Relaxed structures from a DFT study of Bi at the coincidence interface of Cu(111) with Ta-terminated WC-type TaN(0001)

They can include metastable forms and reference structures, such as a clean host or a free molecule. Learned potentials proposed many of the starting structures, and made any amorphous part.

A periodic cell (BiCu83N27Ta36), relaxed in r2SCAN with the first 30 atoms held:
147
Lattice="7.5849 4.3791 0 -7.5849 4.3791 0 0 0 25.7241" pbc="T T T"
N 2.486 1.462 21.23
N -0.05 2.927 21.23
N 5.007 2.927 21.23
N -2.579 4.377 21.23
N 2.478 4.377 21.23
N 7.535 4.377 21.23
N -0.042 5.841 21.23
N 5.015 5.841 21.23
N 2.478 7.306 21.23
Ta -0.865 1.463 22.699
Ta -3.431 2.9 22.699
Ta 1.626 2.899 22.699
Ta -5.96 4.403 22.699
Ta -0.904 4.404 22.699
Ta 4.153 4.404 22.699
Ta -3.393 5.842 22.699
Ta 1.664 5.842 22.699
Ta -0.902 7.279 22.699
Cu -1.906 1.466 25.014
Cu 0.795 1.462 24.975
Cu -5.442 3.501 25.014
Cu -0.385 3.5 25.014
Cu 4.672 3.501 25.014
Cu -2.908 3.8 25.014
Cu 2.149 3.8 25.014
Cu -4.434 5.844 25.014
Cu -1.733 5.841 24.975
Cu 0.622 5.845 25.014
Cu 3.324 5.841 24.975
Cu -0.38 8.179 25.014
Cu -4.215 2.904 1.35
Cu -1.728 2.914 1.343
Cu 0.842 2.906 1.348
Cu 3.329 2.913 1.34
Cu 2.049 5.142 1.347
Cu 0.797 7.29 1.347
Cu -0.479 0.763 1.351
Cu -5.548 5.066 1.351
Cu -3.01 5.138 1.354
Cu -0.492 5.069 1.351
Cu 4.57 5.069 1.351
Cu -1.687 7.285 1.35
Cu -2.979 2.169 3.4
Cu -0.453 2.184 3.398
Cu 2.075 2.165 3.394
Cu -6.792 4.357 3.408
Cu -4.257 4.359 3.402
Cu -1.736 4.363 3.408
Cu 0.804 4.368 3.391
Cu 3.326 4.363 3.393
Cu 5.864 4.364 3.4
Cu -0.461 6.545 3.409
Cu -2.986 6.561 3.399
Cu 2.072 6.559 3.4
Cu -1.704 1.443 5.446
Cu 0.814 1.434 5.442
Cu -0.454 3.635 5.445
Cu 2.073 3.626 5.432
Cu 4.603 3.63 5.442
Cu -4.248 5.811 5.447
Cu 3.342 5.815 5.441
Cu -5.519 3.614 5.46
Cu -2.989 3.623 5.462
Cu -1.734 5.817 5.459
Cu 0.809 5.818 5.451
Cu -0.461 7.998 5.47
Cu -0.429 0.693 7.508
Cu -4.252 2.874 7.516
Cu -1.701 2.903 7.504
Cu 0.812 2.891 7.481
Cu 3.348 2.882 7.479
Cu -5.504 5.055 7.487
Cu -2.99 5.07 7.529
Cu -0.471 5.104 7.488
Cu 2.082 5.079 7.483
Cu 4.645 5.1 7.472
Cu -1.736 7.269 7.527
Cu 0.804 7.257 7.543
Cu 3.463 4.375 9.439
Cu 2.069 2.11 9.478
Cu -2.969 2.187 9.547
Cu 0.742 4.374 9.479
Cu -0.447 2.12 9.556
Cu -6.719 4.339 9.595
Cu -4.248 4.304 9.58
Cu 5.908 4.339 9.567
Cu -1.691 4.354 9.573
Cu -2.999 6.492 9.612
Cu 2.061 6.491 9.599
Cu -0.497 6.571 9.606
Cu -1.775 1.394 11.616
Cu -2.912 3.679 11.641
Bi 2.228 3.796 11.62
Cu 0.799 1.413 11.738
Cu -5.465 3.429 11.708
Cu -0.492 3.463 11.675
Cu 4.892 3.471 11.741
Cu -4.395 5.618 11.673
Cu -1.804 5.718 11.737
Cu 0.507 5.876 11.735
Cu 3.508 5.941 11.748
Cu -0.313 8.15 11.681
Ta -0.879 1.473 14.011
Ta -3.435 2.922 14.024
Ta -5.955 4.404 14.027
Ta -0.903 4.409 14.034
Ta 4.16 4.411 14.046
Ta -3.395 5.853 14.034
Ta 1.665 5.863 14.034
Ta -0.906 7.284 14.008
Ta 1.597 2.871 14.095
N 2.485 1.459 15.511
N -0.065 2.928 15.51
N 5.005 2.932 15.495
N -2.579 4.389 15.493
N 2.475 4.382 15.507
N 7.53 4.381 15.484
N -0.045 5.847 15.49
N 5.01 5.847 15.493
N 2.474 7.313 15.495
Ta -0.895 1.464 16.918
Ta -3.421 2.926 16.918
Ta 1.635 2.925 16.935
Ta -5.951 4.384 16.921
Ta -0.893 4.386 16.922
Ta 4.163 4.385 16.922
Ta -3.42 5.845 16.922
Ta 1.635 5.844 16.92
Ta -0.892 7.305 16.913
N 2.48 1.463 18.369
N -0.052 2.924 18.368
N 5.008 2.925 18.365
N -2.578 4.383 18.365
N 2.479 4.385 18.369
N 7.534 4.383 18.363
N -0.049 5.845 18.364
N 5.008 5.844 18.364
N 2.479 7.304 18.364
Ta -0.892 1.463 19.81
Ta -3.419 2.923 19.809
Ta 1.637 2.923 19.813
Ta -5.948 4.382 19.81
Ta -0.891 4.382 19.811
Ta 4.166 4.382 19.811
Ta -3.419 5.842 19.811
Ta 1.637 5.843 19.81
Ta -0.891 7.303 19.809

A periodic cell (BiCu83N27Ta36), relaxed in r2SCAN with the first 30 atoms held:
147
Lattice="7.5849 4.3791 0 -7.5849 4.3791 0 0 0 25.7241" pbc="T T T"
N 2.486 1.462 21.23
N -0.05 2.927 21.23
N 5.007 2.927 21.23
N -2.579 4.377 21.23
N 2.478 4.377 21.23
N 7.535 4.377 21.23
N -0.042 5.841 21.23
N 5.015 5.841 21.23
N 2.478 7.306 21.23
Ta -0.865 1.463 22.699
Ta -3.431 2.9 22.699
Ta 1.626 2.899 22.699
Ta -5.96 4.403 22.699
Ta -0.904 4.404 22.699
Ta 4.153 4.404 22.699
Ta -3.393 5.842 22.699
Ta 1.664 5.842 22.699
Ta -0.902 7.279 22.699
Cu -1.906 1.466 25.014
Cu 0.795 1.462 24.975
Cu -5.442 3.501 25.014
Cu -0.385 3.5 25.014
Cu 4.672 3.501 25.014
Cu -2.908 3.8 25.014
Cu 2.149 3.8 25.014
Cu -4.434 5.844 25.014
Cu -1.733 5.841 24.975
Cu 0.622 5.845 25.014
Cu 3.324 5.841 24.975
Cu -0.38 8.179 25.014
Cu -0.503 0.776 1.346
Cu -1.754 2.928 1.344
Cu 0.818 2.921 1.347
Cu 3.306 2.928 1.338
Cu -5.572 5.083 1.345
Cu -3.034 5.155 1.347
Cu 2.025 5.154 1.348
Cu 0.778 7.302 1.345
Cu -4.239 2.917 1.355
Cu -0.517 5.084 1.351
Cu 4.545 5.084 1.353
Cu -1.708 7.301 1.355
Cu -3.025 2.194 3.409
Cu -0.499 2.212 3.393
Cu 2.032 2.195 3.387
Cu -6.83 4.386 3.395
Cu -4.3 4.391 3.393
Cu -1.786 4.393 3.402
Cu 0.757 4.392 3.392
Cu 3.283 4.389 3.398
Cu 5.826 4.397 3.399
Cu -3.026 6.591 3.396
Cu -0.496 6.572 3.409
Cu 2.031 6.578 3.406
Cu 0.747 1.475 5.428
Cu -5.576 3.645 5.44
Cu -0.541 3.68 5.433
Cu 2.009 3.666 5.436
Cu 4.561 3.681 5.438
Cu -4.305 5.856 5.434
Cu -1.772 1.484 5.459
Cu -3.062 3.665 5.458
Cu 0.747 5.843 5.463
Cu 3.28 5.846 5.466
Cu -1.788 5.862 5.458
Cu -0.508 8.042 5.458
Cu 0.666 2.973 7.426
Cu 3.322 2.972 7.435
Cu -5.586 5.079 7.437
Cu -0.53 0.74 7.508
Cu -4.336 2.926 7.526
Cu -1.817 2.949 7.514
Cu -3.061 5.118 7.513
Cu -0.548 5.145 7.517
Cu 2.002 5.12 7.524
Cu 4.544 5.149 7.524
Cu -1.785 7.329 7.515
Cu 0.732 7.295 7.52
Cu -0.689 2.157 9.596
Cu -3.097 2.251 9.61
Cu -6.893 4.312 9.586
Cu -4.302 4.329 9.619
Cu -1.783 4.401 9.601
Cu 5.757 4.391 9.601
Cu 0.648 4.536 9.632
Cu 3.333 4.519 9.632
Cu -2.984 6.542 9.586
Cu -0.574 6.621 9.612
Cu 1.969 6.569 9.606
Bi 1.946 2.278 9.654
Cu -1.979 1.459 11.73
Cu -5.597 3.522 11.683
Cu -0.491 3.511 11.682
Cu 4.542 3.501 11.684
Cu -3.012 3.811 11.696
Cu 3.273 5.948 11.748
Cu -0.558 8.167 11.669
Cu 2.046 3.977 11.829
Cu -1.847 5.847 11.751
Cu 0.5 5.891 11.759
Cu 0.633 1.416 11.853
Cu -4.538 5.804 11.876
Ta -0.874 1.459 14.042
Ta -3.417 2.899 14.03
Ta -5.943 4.4 14.039
Ta -0.884 4.407 14.021
Ta 4.16 4.407 14.018
Ta 1.668 5.839 14.033
Ta -0.888 7.278 14.027
Ta 1.637 2.883 14.05
Ta -3.369 5.838 14.06
N 2.499 1.457 15.508
N -0.043 2.924 15.501
N 5.017 2.929 15.501
N -2.564 4.374 15.503
N 2.487 4.373 15.497
N 7.542 4.376 15.499
N -0.032 5.84 15.496
N 5.018 5.841 15.5
N 2.488 7.303 15.5
Ta -0.884 1.461 16.923
Ta -3.411 2.921 16.921
Ta 1.646 2.92 16.924
Ta -5.939 4.379 16.923
Ta -0.881 4.379 16.92
Ta 4.173 4.38 16.919
Ta -3.41 5.84 16.928
Ta 1.646 5.839 16.921
Ta -0.882 7.301 16.92
N 2.486 1.461 18.368
N -0.043 2.921 18.366
N 5.015 2.923 18.366
N -2.57 4.379 18.367
N 2.486 4.38 18.366
N 7.542 4.38 18.366
N -0.042 5.84 18.365
N 5.014 5.84 18.366
N 2.486 7.3 18.366
Ta -0.888 1.461 19.811
Ta -3.415 2.921 19.811
Ta 1.641 2.921 19.811
Ta -5.944 4.38 19.811
Ta -0.887 4.38 19.811
Ta 4.17 4.38 19.811
Ta -3.416 5.84 19.812
Ta 1.64 5.84 19.81
Ta -0.887 7.301 19.81

A periodic cell (BiCu83N27Ta36), relaxed in r2SCAN with the first 30 atoms held:
147
Lattice="7.5849 4.3791 0 -7.5849 4.3791 0 0 0 25.7241" pbc="T T T"
N 2.486 1.462 21.23
N -0.05 2.927 21.23
N 5.007 2.927 21.23
N -2.579 4.377 21.23
N 2.478 4.377 21.23
N 7.535 4.377 21.23
N -0.042 5.841 21.23
N 5.015 5.841 21.23
N 2.478 7.306 21.23
Ta -0.865 1.463 22.699
Ta -3.431 2.9 22.699
Ta 1.626 2.899 22.699
Ta -5.96 4.403 22.699
Ta -0.904 4.404 22.699
Ta 4.153 4.404 22.699
Ta -3.393 5.842 22.699
Ta 1.664 5.842 22.699
Ta -0.902 7.279 22.699
Cu -1.906 1.466 25.014
Cu 0.795 1.462 24.975
Cu -5.442 3.501 25.014
Cu -0.385 3.5 25.014
Cu 4.672 3.501 25.014
Cu -2.908 3.8 25.014
Cu 2.149 3.8 25.014
Cu -4.434 5.844 25.014
Cu -1.733 5.841 24.975
Cu 0.622 5.845 25.014
Cu 3.324 5.841 24.975
Cu -0.38 8.179 25.014
Cu -4.219 2.913 1.347
Cu -1.733 2.922 1.341
Cu 3.324 2.919 1.341
Cu -5.552 5.078 1.347
Cu -3.01 5.15 1.347
Cu 0.798 7.3 1.342
Cu -0.485 0.772 1.351
Cu 0.835 2.915 1.354
Cu -0.491 5.078 1.354
Cu 2.045 5.147 1.353
Cu 4.562 5.075 1.352
Cu -1.687 7.294 1.351
Cu -2.991 2.181 3.397
Cu -0.469 2.203 3.403
Cu 2.066 2.183 3.399
Cu -6.795 4.38 3.397
Cu -4.258 4.381 3.385
Cu -1.737 4.38 3.399
Cu 0.798 4.381 3.408
Cu 3.318 4.367 3.403
Cu 5.855 4.381 3.401
Cu -2.986 6.576 3.396
Cu -0.451 6.567 3.403
Cu 2.07 6.575 3.398
Cu 0.783 1.472 5.436
Cu -2.991 3.646 5.436
Cu -5.521 3.652 5.436
Cu -4.251 5.842 5.436
Cu -1.705 5.849 5.436
Cu 3.329 5.815 5.436
Cu -1.734 1.463 5.458
Cu 2.06 3.64 5.466
Cu 4.597 3.642 5.458
Cu -0.467 3.659 5.466
Cu 0.813 5.841 5.465
Cu -0.458 8.035 5.458
Cu -4.26 2.861 7.437
Cu -5.564 5.144 7.437
Cu -2.934 5.131 7.437
Cu -0.473 0.735 7.508
Cu -1.722 2.924 7.522
Cu 0.785 2.926 7.527
Cu 3.327 2.918 7.523
Cu -0.445 5.121 7.527
Cu 2.071 5.089 7.527
Cu 4.597 5.095 7.508
Cu -1.714 7.307 7.509
Cu 0.807 7.293 7.522
Cu -2.952 2.108 9.58
Cu -0.473 2.155 9.6
Cu 1.992 2.31 9.643
Cu -6.868 4.384 9.579
Cu -1.579 4.381 9.642
Cu 0.805 4.377 9.608
Cu 3.368 4.381 9.6
Cu 5.86 4.376 9.593
Cu 2.001 6.44 9.644
Cu -2.936 6.637 9.583
Cu -0.48 6.594 9.597
Bi -4.252 4.377 9.688
Cu -1.834 1.433 11.678
Cu -0.302 3.463 11.719
Cu 4.665 3.554 11.687
Cu 2.148 3.87 11.715
Cu 0.568 5.786 11.713
Cu -0.418 8.12 11.677
Cu 0.767 1.383 11.753
Cu -5.516 3.378 11.845
Cu -2.755 3.771 11.84
Cu 3.408 5.842 11.754
Cu -1.771 5.892 11.753
Cu -4.491 5.963 11.843
Ta -0.872 1.465 14.026
Ta 1.628 2.901 14.019
Ta -0.903 4.4 14.02
Ta 4.154 4.397 14.029
Ta 1.661 5.842 14.018
Ta -0.899 7.283 14.026
Ta -3.444 2.89 14.06
Ta -5.964 4.418 14.06
Ta -3.377 5.838 14.06
N 2.49 1.466 15.506
N -0.052 2.929 15.492
N 5.009 2.927 15.504
N -2.577 4.372 15.506
N 2.477 4.376 15.492
N 7.532 4.381 15.503
N -0.041 5.842 15.491
N 5.012 5.838 15.503
N 2.472 7.307 15.506
Ta -0.891 1.463 16.92
Ta -3.42 2.922 16.928
Ta 1.638 2.923 16.917
Ta -5.947 4.382 16.928
Ta -0.889 4.381 16.918
Ta 4.166 4.38 16.921
Ta -3.418 5.841 16.928
Ta 1.636 5.841 16.918
Ta -0.889 7.301 16.92
N 2.481 1.464 18.368
N -0.048 2.923 18.364
N 5.01 2.923 18.367
N -2.575 4.381 18.368
N 2.48 4.381 18.364
N 7.536 4.382 18.367
N -0.047 5.841 18.364
N 5.01 5.84 18.367
N 2.479 7.3 18.368
Ta -0.891 1.462 19.81
Ta -3.418 2.922 19.812
Ta 1.638 2.922 19.81
Ta -5.947 4.381 19.812
Ta -0.89 4.381 19.81
Ta 4.167 4.381 19.811
Ta -3.419 5.841 19.812
Ta 1.637 5.841 19.81
Ta -0.89 7.301 19.81

A periodic cell (BiCu83N27Ta36), relaxed in r2SCAN with the first 30 atoms held:
147
Lattice="7.5849 4.3791 0 -7.5849 4.3791 0 0 0 25.7241" pbc="T T T"
N 2.486 1.462 21.23
N -0.05 2.927 21.23
N 5.007 2.927 21.23
N -2.579 4.377 21.23
N 2.478 4.377 21.23
N 7.535 4.377 21.23
N -0.042 5.841 21.23
N 5.015 5.841 21.23
N 2.478 7.306 21.23
Ta -0.865 1.463 22.699
Ta -3.431 2.9 22.699
Ta 1.626 2.899 22.699
Ta -5.96 4.403 22.699
Ta -0.904 4.404 22.699
Ta 4.153 4.404 22.699
Ta -3.393 5.842 22.699
Ta 1.664 5.842 22.699
Ta -0.902 7.279 22.699
Cu -1.906 1.466 25.014
Cu 0.795 1.462 24.975
Cu -5.442 3.501 25.014
Cu -0.385 3.5 25.014
Cu 4.672 3.501 25.014
Cu -2.908 3.8 25.014
Cu 2.149 3.8 25.014
Cu -4.434 5.844 25.014
Cu -1.733 5.841 24.975
Cu 0.622 5.845 25.014
Cu 3.324 5.841 24.975
Cu -0.38 8.179 25.014
Cu -0.478 0.765 1.345
Cu -4.215 2.909 1.349
Cu -1.73 2.915 1.341
Cu 0.843 2.908 1.345
Cu 3.331 2.918 1.34
Cu -5.545 5.071 1.346
Cu -1.683 7.287 1.349
Cu 0.803 7.292 1.34
Cu -3.007 5.146 1.35
Cu -0.49 5.07 1.35
Cu 2.05 5.143 1.35
Cu 4.569 5.072 1.35
Cu -2.985 2.174 3.404
Cu -0.456 2.188 3.389
Cu 2.078 2.175 3.389
Cu -6.787 4.364 3.389
Cu -4.253 4.372 3.391
Cu -1.736 4.367 3.401
Cu 0.805 4.366 3.392
Cu 3.329 4.37 3.404
Cu 5.866 4.371 3.392
Cu -0.45 6.547 3.4
Cu -2.979 6.571 3.4
Cu 2.076 6.562 3.402
Cu -1.716 1.449 5.44
Cu 0.813 1.444 5.42
Cu -5.511 3.632 5.439
Cu -0.459 3.634 5.439
Cu 2.078 3.632 5.441
Cu -4.24 5.831 5.437
Cu -1.715 5.823 5.449
Cu 0.818 5.808 5.449
Cu -0.449 8.007 5.438
Cu -2.997 3.638 5.451
Cu 4.616 3.646 5.451
Cu 3.341 5.822 5.466
Cu -0.445 0.703 7.467
Cu -4.26 2.898 7.523
Cu -1.744 2.916 7.481
Cu 0.812 2.901 7.468
Cu 3.378 2.922 7.479
Cu -5.495 5.093 7.464
Cu -2.979 5.096 7.505
Cu -0.447 5.079 7.503
Cu 2.095 5.071 7.525
Cu 4.623 5.107 7.525
Cu 0.823 7.241 7.477
Cu -1.7 7.281 7.504
Cu -0.518 2.178 9.447
Cu 2.14 2.222 9.442
Cu -6.735 4.284 9.44
Cu -3.007 2.201 9.596
Cu -4.236 4.349 9.565
Cu 0.83 4.346 9.569
Cu -1.694 4.374 9.56
Cu 3.406 4.367 9.599
Cu 5.881 4.356 9.574
Cu -2.95 6.531 9.56
Cu -0.46 6.534 9.552
Cu 2.073 6.497 9.602
Bi 0.821 1.43 11.636
Cu -0.494 3.591 11.632
Cu -4.219 5.855 11.596
Cu -0.372 7.945 11.604
Cu -1.941 1.424 11.713
Cu -5.383 3.425 11.738
Cu 4.744 3.501 11.693
Cu -2.923 3.768 11.664
Cu 2.228 3.801 11.717
Cu 0.677 5.745 11.658
Cu -1.698 5.804 11.737
Cu 3.345 5.812 11.718
Ta -3.43 2.906 14.012
Ta -0.906 4.412 14.036
Ta 4.152 4.399 14.016
Ta -3.389 5.843 14.029
Ta 1.656 5.849 14.011
Ta -0.914 7.28 14.03
Ta -0.883 1.468 14.063
Ta 1.629 2.918 14.064
Ta -5.954 4.388 14.071
N 2.488 1.465 15.51
N -0.056 2.934 15.511
N 5.003 2.929 15.495
N -2.58 4.38 15.495
N 2.476 4.383 15.494
N 7.529 4.376 15.511
N -0.046 5.846 15.495
N 5.009 5.844 15.494
N 2.477 7.306 15.495
Ta -0.893 1.464 16.928
Ta -3.42 2.924 16.917
Ta 1.636 2.925 16.928
Ta -5.948 4.383 16.93
Ta -0.892 4.384 16.923
Ta 4.164 4.383 16.918
Ta -3.421 5.843 16.922
Ta 1.636 5.843 16.917
Ta -0.893 7.303 16.922
N 2.481 1.464 18.369
N -0.049 2.924 18.369
N 5.007 2.924 18.365
N -2.578 4.382 18.365
N 2.48 4.384 18.365
N 7.535 4.382 18.369
N -0.047 5.843 18.365
N 5.007 5.843 18.365
N 2.48 7.301 18.365
Ta -0.892 1.463 19.812
Ta -3.419 2.923 19.81
Ta 1.638 2.923 19.812
Ta -5.947 4.381 19.813
Ta -0.891 4.382 19.811
Ta 4.166 4.381 19.81
Ta -3.419 5.842 19.811
Ta 1.637 5.842 19.81
Ta -0.891 7.302 19.811

A periodic cell (BiCu84N27Ta36), relaxed in r2SCAN with the first 30 atoms held:
148
Lattice="7.5849 4.3791 0 -7.5849 4.3791 0 0 0 25.7241" pbc="T T T"
N 2.486 1.462 21.23
N -0.05 2.927 21.23
N 5.007 2.927 21.23
N -2.579 4.377 21.23
N 2.478 4.377 21.23
N 7.535 4.377 21.23
N -0.042 5.841 21.23
N 5.015 5.841 21.23
N 2.478 7.306 21.23
Ta -0.865 1.463 22.699
Ta -3.431 2.9 22.699
Ta 1.626 2.899 22.699
Ta -5.96 4.403 22.699
Ta -0.904 4.404 22.699
Ta 4.153 4.404 22.699
Ta -3.393 5.842 22.699
Ta 1.664 5.842 22.699
Ta -0.902 7.279 22.699
Cu -1.906 1.466 25.014
Cu 0.795 1.462 24.975
Cu -5.442 3.501 25.014
Cu -0.385 3.5 25.014
Cu 4.672 3.501 25.014
Cu -2.908 3.8 25.014
Cu 2.149 3.8 25.014
Cu -4.434 5.844 25.014
Cu -1.733 5.841 24.975
Cu 0.622 5.845 25.014
Cu 3.324 5.841 24.975
Cu -0.38 8.179 25.014
Cu -0.491 0.789 1.335
Cu -4.222 2.93 1.332
Cu -1.738 2.938 1.325
Cu 0.833 2.936 1.335
Cu 3.318 2.937 1.326
Cu -5.56 5.094 1.334
Cu -0.5 5.094 1.337
Cu 4.558 5.091 1.339
Cu -3.02 5.169 1.329
Cu 2.04 5.167 1.337
Cu -1.691 7.31 1.338
Cu 0.792 7.317 1.331
Cu -2.999 2.212 3.366
Cu -0.478 2.235 3.367
Cu 2.05 2.218 3.366
Cu -6.813 4.41 3.375
Cu -4.277 4.412 3.358
Cu -1.754 4.413 3.364
Cu 0.788 4.418 3.375
Cu 3.31 4.402 3.375
Cu 5.846 4.407 3.379
Cu -3.002 6.608 3.367
Cu -0.464 6.595 3.381
Cu 2.06 6.608 3.375
Cu -1.747 1.503 5.404
Cu 0.769 1.513 5.397
Cu -5.548 3.699 5.408
Cu -3.021 3.697 5.384
Cu -0.487 3.709 5.4
Cu 2.049 3.695 5.413
Cu 4.583 3.679 5.424
Cu -4.286 5.89 5.389
Cu -1.736 5.891 5.396
Cu 0.804 5.893 5.429
Cu 3.321 5.865 5.397
Cu -0.473 8.067 5.435
Cu -0.491 0.793 7.446
Cu -4.293 2.929 7.392
Cu -1.767 2.989 7.415
Cu 0.772 3.002 7.427
Cu -5.572 5.193 7.426
Cu -3.011 5.201 7.384
Cu -0.474 5.199 7.443
Cu 3.308 2.978 7.468
Cu 4.579 5.14 7.455
Cu 2.066 5.162 7.477
Cu -1.729 7.352 7.488
Cu 0.79 7.354 7.522
Cu -4.25 4.364 9.268
Cu -3.024 2.22 9.442
Cu -0.475 2.304 9.424
Cu -1.788 4.498 9.399
Cu 2.012 2.345 9.49
Cu -6.817 4.477 9.506
Cu 0.76 4.498 9.466
Cu 5.851 4.472 9.51
Cu -3.022 6.676 9.525
Cu 3.313 4.442 9.566
Cu 2.022 6.592 9.596
Cu -0.532 6.686 9.632
Cu -0.621 3.959 11.396
Cu -1.489 1.599 11.472
Cu -2.885 3.449 11.522
Bi -4.816 5.119 11.612
Cu 0.746 2.23 11.741
Cu 3.871 5.513 11.716
Cu -2.202 5.727 11.708
Cu 3.39 3.111 11.758
Cu 5.584 3.666 11.789
Cu 1.669 4.569 11.761
Cu 0.042 6.225 11.916
Cu 0.209 8.622 11.915
Cu 2.223 7.089 11.965
Ta -0.876 1.441 14.002
Ta -3.429 2.894 14.029
Ta -0.888 4.385 13.975
Ta 1.657 2.921 14.059
Ta -5.952 4.359 14.124
Ta 4.169 4.371 14.053
Ta 1.636 5.823 14.09
Ta -3.399 5.851 14.073
Ta -0.888 7.298 14.074
N 2.487 1.459 15.529
N -0.042 2.915 15.484
N 5.012 2.918 15.521
N -2.568 4.373 15.494
N 2.486 4.37 15.523
N 7.534 4.375 15.521
N -0.049 5.829 15.509
N 5.012 5.838 15.495
N 2.487 7.288 15.53
Ta -0.888 1.46 16.92
Ta -3.412 2.916 16.927
Ta 1.639 2.916 16.934
Ta -0.889 4.372 16.915
Ta 4.17 4.377 16.934
Ta -3.415 5.833 16.937
Ta 1.64 5.834 16.943
Ta -0.888 7.294 16.94
Ta -5.944 4.376 16.951
N 2.484 1.46 18.379
N -0.048 2.919 18.367
N 5.01 2.918 18.377
N -2.572 4.376 18.37
N 2.483 4.376 18.377
N 7.536 4.38 18.376
N -0.048 5.833 18.373
N 5.013 5.839 18.369
N 2.485 7.296 18.379
Ta -0.89 1.461 19.813
Ta -3.416 2.92 19.814
Ta 1.639 2.92 19.816
Ta -5.946 4.379 19.82
Ta -0.889 4.378 19.812
Ta 4.168 4.379 19.816
Ta -3.417 5.839 19.817
Ta 1.639 5.838 19.818
Ta -0.889 7.299 19.817

A periodic cell (BiCu84N27Ta36), relaxed in r2SCAN with the first 30 atoms held:
148
Lattice="7.5849 4.3791 0 -7.5849 4.3791 0 0 0 25.7241" pbc="T T T"
N 2.486 1.462 21.23
N -0.05 2.927 21.23
N 5.007 2.927 21.23
N -2.579 4.377 21.23
N 2.478 4.377 21.23
N 7.535 4.377 21.23
N -0.042 5.841 21.23
N 5.015 5.841 21.23
N 2.478 7.306 21.23
Ta -0.865 1.463 22.699
Ta -3.431 2.9 22.699
Ta 1.626 2.899 22.699
Ta -5.96 4.403 22.699
Ta -0.904 4.404 22.699
Ta 4.153 4.404 22.699
Ta -3.393 5.842 22.699
Ta 1.664 5.842 22.699
Ta -0.902 7.279 22.699
Cu -1.906 1.466 25.014
Cu 0.795 1.462 24.975
Cu -5.442 3.501 25.014
Cu -0.385 3.5 25.014
Cu 4.672 3.501 25.014
Cu -2.908 3.8 25.014
Cu 2.149 3.8 25.014
Cu -4.434 5.844 25.014
Cu -1.733 5.841 24.975
Cu 0.622 5.845 25.014
Cu 3.324 5.841 24.975
Cu -0.38 8.179 25.014
Cu -0.483 0.776 1.334
Cu -4.214 2.914 1.333
Cu -1.731 2.922 1.334
Cu 0.841 2.913 1.334
Cu 3.326 2.923 1.326
Cu -5.547 5.076 1.333
Cu -0.496 5.077 1.334
Cu 4.561 5.078 1.335
Cu -3.009 5.154 1.333
Cu 2.042 5.151 1.332
Cu -1.688 7.299 1.332
Cu 0.797 7.302 1.323
Cu -2.989 2.184 3.379
Cu -0.46 2.2 3.379
Cu 2.072 2.18 3.368
Cu -6.791 4.38 3.362
Cu -4.248 4.379 3.364
Cu -1.738 4.38 3.38
Cu 0.791 4.377 3.365
Cu 3.312 4.38 3.368
Cu 5.854 4.392 3.365
Cu -2.986 6.584 3.367
Cu -0.461 6.567 3.362
Cu 2.066 6.576 3.362
Cu -1.727 1.475 5.426
Cu 0.808 1.456 5.402
Cu -5.508 3.647 5.388
Cu -2.981 3.647 5.426
Cu -0.472 3.646 5.427
Cu 2.052 3.642 5.397
Cu 4.592 3.669 5.396
Cu -4.237 5.837 5.395
Cu -1.722 5.849 5.402
Cu 0.793 5.837 5.389
Cu 3.323 5.839 5.404
Cu -0.462 8.044 5.388
Cu -0.47 0.753 7.447
Cu -4.23 2.925 7.445
Cu 3.333 2.926 7.405
Cu -5.487 5.103 7.411
Cu -0.468 5.095 7.446
Cu 2.046 5.094 7.415
Cu -1.727 7.335 7.41
Cu 0.807 7.303 7.398
Cu -1.724 2.924 7.545
Cu 0.786 2.901 7.455
Cu -2.957 5.111 7.45
Cu 4.586 5.142 7.456
Cu 2.081 2.163 9.425
Cu -6.77 4.418 9.386
Cu 3.306 4.389 9.431
Cu 2.102 6.548 9.387
Cu -2.962 6.6 9.421
Cu -0.492 6.563 9.382
Cu 0.802 4.342 9.488
Cu -4.21 4.399 9.479
Cu 5.831 4.413 9.485
Cu -0.466 2.143 9.616
Cu -3.024 2.231 9.62
Cu -1.671 4.402 9.615
Cu 2.054 3.419 11.478
Cu 4.427 3.782 11.481
Cu -4.032 5.925 11.464
Bi 0.803 7.293 11.586
Cu 1.306 1.145 11.669
Cu 2.817 5.569 11.674
Cu -1.69 6.408 11.662
Cu -4.427 3.604 11.808
Cu 6.63 4.622 11.813
Cu 0.228 4.908 11.82
Cu -2.576 1.82 11.941
Cu -0.346 2.722 11.94
Cu -2.245 4.194 11.935
Ta 1.619 2.917 13.995
Ta 4.169 4.399 13.996
Ta -3.407 5.828 13.991
Ta -0.903 1.468 14.106
Ta -3.408 2.927 14.104
Ta -5.951 4.394 14.063
Ta -0.892 4.368 14.105
Ta 1.65 5.836 14.066
Ta -0.903 7.292 14.062
N 2.479 1.464 15.488
N -0.043 2.921 15.526
N 5.006 2.92 15.489
N -2.58 4.387 15.524
N 2.481 4.381 15.49
N 7.534 4.378 15.524
N -0.046 5.841 15.524
N 5.004 5.836 15.526
N 2.478 7.304 15.525
Ta -0.89 1.46 16.948
Ta -3.421 2.922 16.948
Ta 1.641 2.921 16.92
Ta -5.947 4.382 16.935
Ta -0.89 4.383 16.948
Ta 4.163 4.378 16.92
Ta -3.421 5.844 16.919
Ta 1.637 5.84 16.936
Ta -0.892 7.301 16.934
N 2.482 1.464 18.368
N -0.044 2.922 18.378
N 5.006 2.922 18.368
N -2.579 4.385 18.377
N 2.481 4.379 18.369
N 7.538 4.379 18.378
N -0.047 5.843 18.378
N 5.007 5.837 18.378
N 2.478 7.301 18.378
Ta -0.891 1.462 19.819
Ta -3.419 2.922 19.819
Ta 1.639 2.922 19.813
Ta -5.946 4.381 19.816
Ta -0.89 4.381 19.819
Ta 4.166 4.38 19.813
Ta -3.42 5.842 19.813
Ta 1.638 5.84 19.817
Ta -0.891 7.301 19.816
